Relaxed structures: Pnma SrGd2O4(001) on Pca21 HfO2(110)

2 cells of SrGd2O4(001) on 2 of HfO2(110), with [010] along [1-10]; the film is strained by +4.9% and +0.2% in the plane and −1.5% along its normal. The learned potential PET-MAD placed the film on the substrate, for up to three pairs of terminations. DFT then relaxed up to 6 Å on each side of the interface, with the rest of the substrate held and the rest of the film rigid, and the same atoms of each slab alone.

The interface (32 Gd, 40 Hf, 144 O and 16 Sr atoms), relaxed in r2SCAN+rVV10:
232
Lattice="0 7.2403 0 -10.0742 0 0 0 0 53.76" pbc="T T F"
O -8.86 3.314 6.737
O -3.823 3.314 6.737
O -6.673 0.472 6.769
O -1.636 0.472 6.769
O -6.254 3.242 6.913
O -1.217 3.242 6.913
Hf -5.096 1.577 7.214
Hf -0.059 1.577 7.214
Hf -10.042 4.904 7.18
Hf -5.005 4.904 7.18
O -9.226 6.813 7.26
O -4.189 6.813 7.26
O -6.809 5.319 8.072
O -1.772 5.319 8.072
Hf -7.547 3.36 8.49
Hf -2.51 3.36 8.49
Hf -7.533 7.155 8.513
Hf -2.496 7.155 8.513
O -8.802 1.675 8.839
O -3.765 1.675 8.839
O -6.259 1.631 8.948
O -1.222 1.631 8.948
O -9.323 4.509 8.941
O -4.286 4.509 8.941
O -8.816 6.786 10.314
O -3.778 6.786 10.314
O -6.851 3.944 10.361
O -1.814 3.944 10.361
O -6.296 6.698 10.455
O -1.259 6.698 10.455
Hf -10.053 1.244 10.627
Hf -5.016 1.244 10.627
Hf -5.059 5.037 10.773
Hf -0.022 5.037 10.773
O -9.371 3.073 11.223
O -4.334 3.073 11.223
O -6.862 1.577 11.667
O -1.824 1.577 11.667
Hf -7.553 6.875 12.173
Hf -2.515 6.875 12.173
Hf -7.553 3.377 12.301
Hf -2.515 3.377 12.301
O -8.813 5.201 12.446
O -3.776 5.201 12.446
O -9.38 0.687 12.521
O -4.343 0.687 12.521
O -6.295 5.086 12.557
O -1.258 5.086 12.557
O -6.862 0.195 13.997
O -1.824 0.195 13.997
O -8.813 3.036 13.962
O -3.776 3.036 13.962
O -6.295 2.921 14.072
O -1.258 2.921 14.072
Hf -10.071 4.745 14.218
Hf -5.034 4.745 14.218
Hf -10.071 1.247 14.346
Hf -5.034 1.247 14.346
O -9.38 6.545 14.852
O -4.343 6.545 14.852
O -6.862 5.05 15.284
O -1.824 5.05 15.284
Hf -7.553 3.107 15.79
Hf -2.515 3.107 15.79
Hf -7.553 6.85 15.918
Hf -2.515 6.85 15.918
O -8.813 1.434 16.064
O -3.776 1.434 16.064
O -9.38 4.16 16.139
O -4.343 4.16 16.139
O -6.295 1.319 16.174
O -1.258 1.319 16.174
O -6.862 3.668 17.614
O -1.824 3.668 17.614
O -8.813 6.509 17.579
O -3.776 6.509 17.579
O -6.295 6.394 17.689
O -1.258 6.394 17.689
Hf -10.071 0.978 17.835
Hf -5.034 0.978 17.835
Hf -10.071 4.721 17.963
Hf -5.034 4.721 17.963
O -9.371 2.777 18.463
O -4.353 2.783 18.456
O -6.842 1.296 18.919
O -1.835 1.28 18.866
Hf -7.543 6.577 19.395
Hf -2.544 6.558 19.356
Hf -7.54 3.103 19.536
Hf -2.528 3.073 19.519
O -8.817 4.926 19.679
O -3.788 4.894 19.703
O -9.345 0.395 19.766
O -4.333 0.425 19.78
O -1.265 4.762 19.773
O -6.297 4.804 19.855
O -1.723 7.066 21.114
O -1.261 2.591 21.24
O -3.787 2.728 21.228
O -8.806 2.789 21.176
O -6.825 7.121 21.22
O -6.312 2.709 21.367
Hf -0.022 4.428 21.468
Hf -0.011 0.976 21.572
Hf -5.013 4.414 21.599
Hf -5.061 0.997 21.654
O -4.377 6.278 22.058
O -9.386 6.209 22.189
O -1.797 4.701 22.517
Hf -2.54 6.57 22.896
Hf -2.498 2.743 22.995
Hf -7.66 2.862 23.041
O -6.743 4.806 23.007
Hf -7.611 6.718 23.074
O -8.81 1.164 23.153
O -1.26 0.944 23.349
O -3.742 1.087 23.317
O -6.337 1.095 23.43
O -9.492 3.786 23.394
O -4.18 3.937 23.461
O -2.23 6.061 24.812
O -2.092 2.796 25.03
O -7.603 2.926 25.113
O -7.86 6.567 25.136
Sr -9.867 1.905 25.297
Sr -10.067 5.354 25.257
Gd -6.172 1.206 25.743
Gd -3.428 4.41 25.685
Gd -6.467 4.824 25.673
Gd -2.871 0.711 25.784
O -4.872 6.505 25.855
O -5.074 3.048 26.189
O -0.825 0.212 26.801
O -10.061 3.693 27.168
O -3.473 1.17 27.806
O -6.915 1.318 27.838
O -3.342 4.791 27.821
O -6.881 4.987 27.828
Gd -8.212 3.216 28.508
Gd -8.1 6.814 28.629
Gd -1.321 4.854 28.701
Gd -1.417 1.253 28.751
Sr -4.742 2.98 28.765
Sr -4.645 6.544 28.776
O -9.342 1.331 29.468
O -9.292 5.034 29.577
O -1.87 6.703 29.848
O -1.849 3.129 29.862
O -7.108 3.151 30.558
O -7.108 6.771 30.558
O -4.354 1.35 31
O -4.354 4.97 31
Sr -9.758 3.125 31.365
Sr -9.758 6.745 31.365
Gd -6.512 1.353 31.757
Gd -3.031 3.219 31.813
Gd -6.512 4.973 31.757
Gd -3.031 6.839 31.813
O -1.506 1.309 32.168
O -1.506 4.929 32.168
O -8.516 1.395 32.89
O -8.516 5.015 32.89
O -5.962 3.099 33.343
O -5.962 6.719 33.343
O -2.898 3.189 34.063
O -2.898 6.809 34.063
Gd -1.371 1.285 34.419
Gd -1.371 4.905 34.419
Gd -7.963 3.146 34.473
Gd -7.963 6.766 34.473
Sr -4.718 1.366 34.867
Sr -4.718 4.987 34.867
O -0.051 3.148 35.228
O -0.051 6.768 35.228
O -7.37 1.347 35.675
O -7.37 4.967 35.675
O -2.335 1.345 36.455
O -2.335 4.965 36.455
O -5.088 3.147 36.904
O -5.088 6.767 36.904
Sr -9.754 1.367 37.263
Sr -9.754 4.988 37.263
Gd -6.407 1.282 37.712
Gd -2.926 3.145 37.657
Gd -6.407 4.902 37.712
Gd -2.926 6.765 37.657
O -7.935 3.189 38.069
O -7.935 6.809 38.069
O -0.924 3.099 38.788
O -0.924 6.719 38.788
O -3.477 1.399 39.24
O -3.477 5.019 39.24
O -6.542 1.309 39.962
O -6.542 4.929 39.962
Gd -8.067 3.214 40.318
Gd -8.067 6.834 40.318
Gd -1.475 1.353 40.371
Gd -1.475 4.974 40.371
Sr -4.719 3.13 40.767
Sr -4.719 6.751 40.767
O -9.39 1.35 41.13
O -9.39 4.97 41.13
O -2.075 3.151 41.57
O -2.075 6.772 41.57
O -7.108 3.151 42.356
O -7.108 6.771 42.356
O -4.295 1.344 42.803
O -4.295 4.965 42.803
Sr -9.682 3.139 43.232
Sr -9.682 6.759 43.232
Gd -6.505 1.339 43.479
Gd -6.505 4.959 43.479
Gd -3.045 3.157 43.594
Gd -3.045 6.777 43.594
O -1.514 1.343 43.943
O -1.514 4.963 43.943
O -8.442 1.336 44.559
O -8.442 4.956 44.559
O -5.796 3.154 44.95
O -5.796 6.774 44.95
Gd -1.162 1.334 46.032
O -2.876 3.161 45.951
Gd -1.162 4.954 46.032
O -2.876 6.781 45.951
Gd -7.827 3.154 46.233
Gd -7.827 6.774 46.233
Sr -4.748 1.347 46.366
O -10.068 3.147 46.397
Sr -4.748 4.967 46.366
O -10.068 6.767 46.397
O -6.967 1.344 47.129
O -6.967 4.964 47.129

The strained slab of Pnma SrGd2O4(001) alone (32 Gd, 64 O and 16 Sr atoms), relaxed in r2SCAN+rVV10:
112
Lattice="0 7.2403 0 -10.0742 0 0 0 0 35.84" pbc="T T F"
O -1.866 1.344 6.807
O -1.866 4.964 6.806
O -4.988 3.153 7.449
O -4.988 6.774 7.451
Sr -9.743 1.345 7.574
Sr -9.743 4.965 7.574
Gd -2.761 3.155 7.711
Gd -2.76 6.775 7.71
Gd -6.166 1.343 7.869
Gd -6.166 4.963 7.869
O -7.885 3.156 7.957
O -7.885 6.776 7.957
O -0.693 3.154 9.014
O -0.694 6.774 9.013
O -3.398 1.342 9.387
O -3.398 4.961 9.387
O -6.497 1.345 9.994
O -6.497 4.965 9.994
Gd -8.075 3.158 10.341
Gd -8.075 6.778 10.341
Gd -1.432 1.342 10.496
Gd -1.432 4.962 10.496
Sr -4.656 3.145 10.76
Sr -4.655 6.765 10.759
O -9.29 1.346 11.162
O -9.29 4.967 11.162
O -1.962 3.151 11.678
O -1.963 6.771 11.678
O -7.091 3.158 12.387
O -7.091 6.779 12.387
O -4.336 1.357 12.829
O -4.336 4.977 12.829
Sr -9.74 3.132 13.193
Sr -9.74 6.753 13.193
Gd -6.495 1.36 13.586
Gd -3.014 3.226 13.641
Gd -6.495 4.981 13.586
Gd -3.014 6.846 13.641
O -1.489 1.316 13.997
O -1.489 4.936 13.997
O -8.498 1.403 14.718
O -8.498 5.023 14.718
O -5.944 3.106 15.171
O -5.944 6.726 15.171
O -2.88 3.197 15.891
O -2.88 6.817 15.891
Gd -1.353 1.292 16.247
Gd -1.353 4.912 16.247
Gd -7.946 3.154 16.302
Gd -7.946 6.774 16.302
Sr -4.7 1.374 16.695
Sr -4.7 4.994 16.695
O -0.033 3.156 17.057
O -0.033 6.776 17.057
O -7.352 1.354 17.503
O -7.352 4.974 17.503
O -2.317 1.353 18.284
O -2.317 4.973 18.284
O -5.071 3.155 18.733
O -5.071 6.775 18.733
Sr -9.737 1.375 19.092
Sr -9.737 4.995 19.092
Gd -6.39 1.29 19.54
Gd -2.908 3.152 19.485
Gd -6.39 4.91 19.54
Gd -2.908 6.773 19.485
O -7.917 3.196 19.897
O -7.917 6.817 19.897
O -0.907 3.107 20.616
O -0.907 6.727 20.616
O -3.459 1.406 21.069
O -3.459 5.026 21.069
O -6.524 1.316 21.79
O -6.524 4.936 21.79
Gd -8.049 3.221 22.146
Gd -8.049 6.841 22.146
Gd -1.458 1.361 22.2
Gd -1.458 4.981 22.2
Sr -4.701 3.138 22.596
Sr -4.701 6.758 22.596
O -9.372 1.357 22.959
O -9.372 4.977 22.959
O -2.057 3.159 23.399
O -2.057 6.779 23.399
O -7.091 3.158 24.185
O -7.091 6.779 24.185
O -4.277 1.352 24.632
O -4.277 4.972 24.632
Sr -9.664 3.146 25.061
Sr -9.664 6.767 25.061
Gd -6.487 1.346 25.307
Gd -6.487 4.966 25.307
Gd -3.027 3.164 25.422
Gd -3.027 6.784 25.422
O -1.496 1.35 25.772
O -1.496 4.97 25.772
O -8.424 1.344 26.388
O -8.424 4.964 26.388
O -5.779 3.161 26.779
O -5.779 6.782 26.779
O -2.858 3.169 27.779
O -2.858 6.789 27.779
Gd -1.144 1.342 27.861
Gd -1.144 4.962 27.861
Gd -7.81 3.161 28.061
Gd -7.81 6.782 28.061
Sr -4.73 1.354 28.195
O -10.05 3.154 28.225
Sr -4.73 4.974 28.195
O -10.05 6.774 28.225
O -6.949 1.351 28.957
O -6.949 4.971 28.957

The interface (32 Gd, 40 Hf, 144 O and 16 Sr atoms), relaxed in r2SCAN+rVV10:
232
Lattice="0 7.2403 0 -10.0742 0 0 0 0 56" pbc="T T F"
O -7.279 5.448 7.407
O -2.242 5.448 7.407
Hf -7.733 3.586 8.174
Hf -2.696 3.586 8.174
O -8.729 1.646 8.294
O -6.272 1.599 8.292
O -3.692 1.646 8.294
O -1.235 1.599 8.292
Hf -7.48 7.216 8.341
Hf -2.443 7.216 8.341
O -9.501 4.338 8.453
O -4.464 4.338 8.453
O -8.838 6.777 9.795
O -3.801 6.777 9.795
Hf -10.068 1.331 9.917
Hf -5.031 1.331 9.917
O -6.934 4.017 9.879
O -1.897 4.017 9.879
O -6.289 6.713 9.948
O -1.252 6.713 9.948
Hf -10.07 5.002 10.235
Hf -5.033 5.002 10.235
O -9.409 3.06 10.756
O -4.372 3.06 10.756
O -6.886 1.602 11.111
O -1.849 1.602 11.111
Hf -7.582 6.926 11.693
Hf -2.545 6.926 11.693
Hf -7.568 3.368 11.824
Hf -2.531 3.368 11.824
O -8.808 5.207 11.947
O -3.771 5.207 11.947
O -9.385 0.696 12
O -4.348 0.696 12
O -6.296 5.075 12.049
O -1.259 5.075 12.049
O -6.862 0.195 13.497
O -1.824 0.195 13.497
O -8.813 3.036 13.462
O -3.776 3.036 13.462
O -6.295 2.921 13.572
O -1.258 2.921 13.572
Hf -10.071 4.745 13.718
Hf -5.034 4.745 13.718
Hf -10.071 1.247 13.845
Hf -5.034 1.247 13.845
O -9.38 6.545 14.352
O -4.343 6.545 14.352
O -6.862 5.05 14.784
O -1.824 5.05 14.784
Hf -7.553 3.107 15.29
Hf -2.515 3.107 15.29
Hf -7.553 6.85 15.418
Hf -2.515 6.85 15.418
O -8.813 1.434 15.563
O -3.776 1.434 15.563
O -9.38 4.16 15.638
O -4.343 4.16 15.638
O -6.295 1.319 15.674
O -1.258 1.319 15.674
O -6.862 3.668 17.114
O -1.824 3.668 17.114
O -8.813 6.509 17.079
O -3.776 6.509 17.079
O -6.295 6.394 17.189
O -1.258 6.394 17.189
Hf -10.071 0.978 17.335
Hf -5.034 0.978 17.335
Hf -10.071 4.721 17.463
Hf -5.034 4.721 17.463
O -9.38 2.778 17.969
O -4.343 2.778 17.969
O -6.862 1.283 18.401
O -1.824 1.283 18.401
Hf -7.553 6.581 18.907
Hf -2.515 6.581 18.907
Hf -7.553 3.083 19.035
Hf -2.515 3.083 19.035
O -8.813 4.907 19.181
O -3.776 4.907 19.181
O -9.38 0.393 19.256
O -4.343 0.393 19.256
O -6.295 4.792 19.291
O -1.258 4.792 19.291
O -8.802 2.657 20.674
O -6.286 2.694 20.736
O -3.778 2.873 20.723
O -6.792 7.131 20.714
O -1.854 7.102 20.751
Hf -5.009 4.511 20.903
Hf -4.966 1.073 21.02
O -1.268 2.534 21.04
Hf -10.06 4.376 20.979
Hf -0.043 0.778 21.184
O -9.206 6.114 21.498
O -4.415 6.376 21.513
O -1.664 4.826 22.095
O -6.624 4.638 22.31
Hf -7.605 2.701 22.448
Hf -7.424 6.587 22.637
O -3.596 1.229 22.662
Hf -2.703 6.452 22.689
O -8.71 0.976 22.845
O -6.163 1.221 22.828
Hf -2.507 3.027 22.773
O -9.38 3.635 22.848
O -4.038 4.404 22.889
O -1.041 0.278 23.164
O -8.565 5.761 24.147
O -6.054 6.412 24.21
Hf -5.598 4.412 24.323
Hf -4.888 0.889 24.412
O -1.594 3.383 24.439
O -7.185 3.199 24.463
O -3.4 6.759 24.674
Hf -9.825 7.163 24.746
Hf -9.666 3.8 24.835
O -4.263 2.834 24.855
O -9.876 1.816 25.359
O -0.633 5.504 25.562
Sr -2.885 4.705 26.228
O -5.618 1.15 26.272
O -5.526 4.869 26.28
O -8.723 7.066 26.734
O -8.716 3.685 26.771
Sr -3.245 1.372 27.216
Gd -6.513 3.04 27.195
Gd -6.546 6.642 27.248
Gd -9.715 1.697 27.659
Gd -9.851 5.364 27.714
O -1.377 3.397 27.796
O -1.314 7.21 27.868
O -4.637 3.141 28.527
O -4.64 6.988 28.607
O -7.368 1.598 28.796
O -7.282 5.211 28.897
O -0.122 1.634 29.861
O -0.166 5.227 29.868
Gd -5.155 5.143 29.988
Gd -5.239 1.518 30.091
Gd -1.718 3.389 30.054
Gd -1.733 7.02 30.081
Sr -8.412 3.424 30.541
Sr -8.422 7.021 30.558
O -3.071 1.566 30.828
O -3.05 5.179 30.857
O -5.841 3.371 31.266
O -5.843 6.922 31.275
O -0.776 3.376 32.093
O -0.776 6.997 32.093
O -8.096 1.575 32.535
O -8.096 5.195 32.535
Sr -3.426 3.35 32.9
Sr -3.426 6.971 32.9
Gd -0.181 1.578 33.292
Gd -6.773 3.444 33.348
Gd -0.181 5.199 33.292
Gd -6.773 7.064 33.348
O -5.249 1.534 33.703
O -5.249 5.155 33.703
O -2.184 1.621 34.425
O -2.184 5.241 34.425
O -9.704 3.324 34.878
O -9.704 6.944 34.878
O -6.64 3.415 35.598
O -6.64 7.035 35.598
Gd -5.113 1.51 35.954
Gd -1.631 3.372 36.008
Gd -5.113 5.13 35.954
Gd -1.631 6.992 36.008
Sr -8.46 1.592 36.402
Sr -8.46 5.212 36.402
O -3.793 3.374 36.763
O -3.793 6.994 36.763
O -1.038 1.572 37.21
O -1.038 5.192 37.21
O -6.077 1.571 37.99
O -6.077 5.191 37.99
O -8.831 3.373 38.439
O -8.831 6.993 38.439
Sr -3.422 1.593 38.798
Sr -3.422 5.213 38.798
Gd -0.076 1.508 39.247
Gd -6.668 3.371 39.192
Gd -0.076 5.128 39.247
Gd -6.668 6.991 39.192
O -1.603 3.415 39.604
O -1.603 7.035 39.604
O -4.667 3.325 40.323
O -4.667 6.945 40.323
O -7.219 1.624 40.775
O -7.219 5.244 40.775
O -0.21 1.534 41.497
O -0.21 5.154 41.497
Gd -5.217 1.579 41.907
Gd -1.735 3.439 41.853
Gd -5.217 5.199 41.907
Gd -1.735 7.059 41.853
Sr -8.461 3.356 42.302
Sr -8.461 6.976 42.302
O -3.058 1.575 42.665
O -3.058 5.195 42.665
O -5.817 3.377 43.105
O -5.817 6.997 43.105
O -0.776 3.376 43.891
O -0.776 6.997 43.891
O -8.037 1.57 44.339
O -8.037 5.19 44.339
Sr -3.35 3.365 44.767
Sr -3.35 6.985 44.767
Gd -0.173 1.564 45.014
Gd -0.173 5.184 45.014
Gd -6.787 3.382 45.129
Gd -6.787 7.003 45.129
O -5.256 1.568 45.478
O -5.256 5.188 45.478
O -2.11 1.562 46.094
O -2.11 5.182 46.094
O -9.539 3.38 46.486
O -9.539 7 46.486
O -6.618 3.387 47.486
O -6.618 7.007 47.486
Gd -4.904 1.56 47.568
Gd -4.904 5.18 47.568
Gd -1.495 3.379 47.768
Gd -1.495 7 47.768
Sr -8.49 1.572 47.901
O -3.736 3.372 47.932
Sr -8.49 5.192 47.901
O -3.736 6.992 47.932
O -0.635 1.569 48.664
O -0.635 5.189 48.664
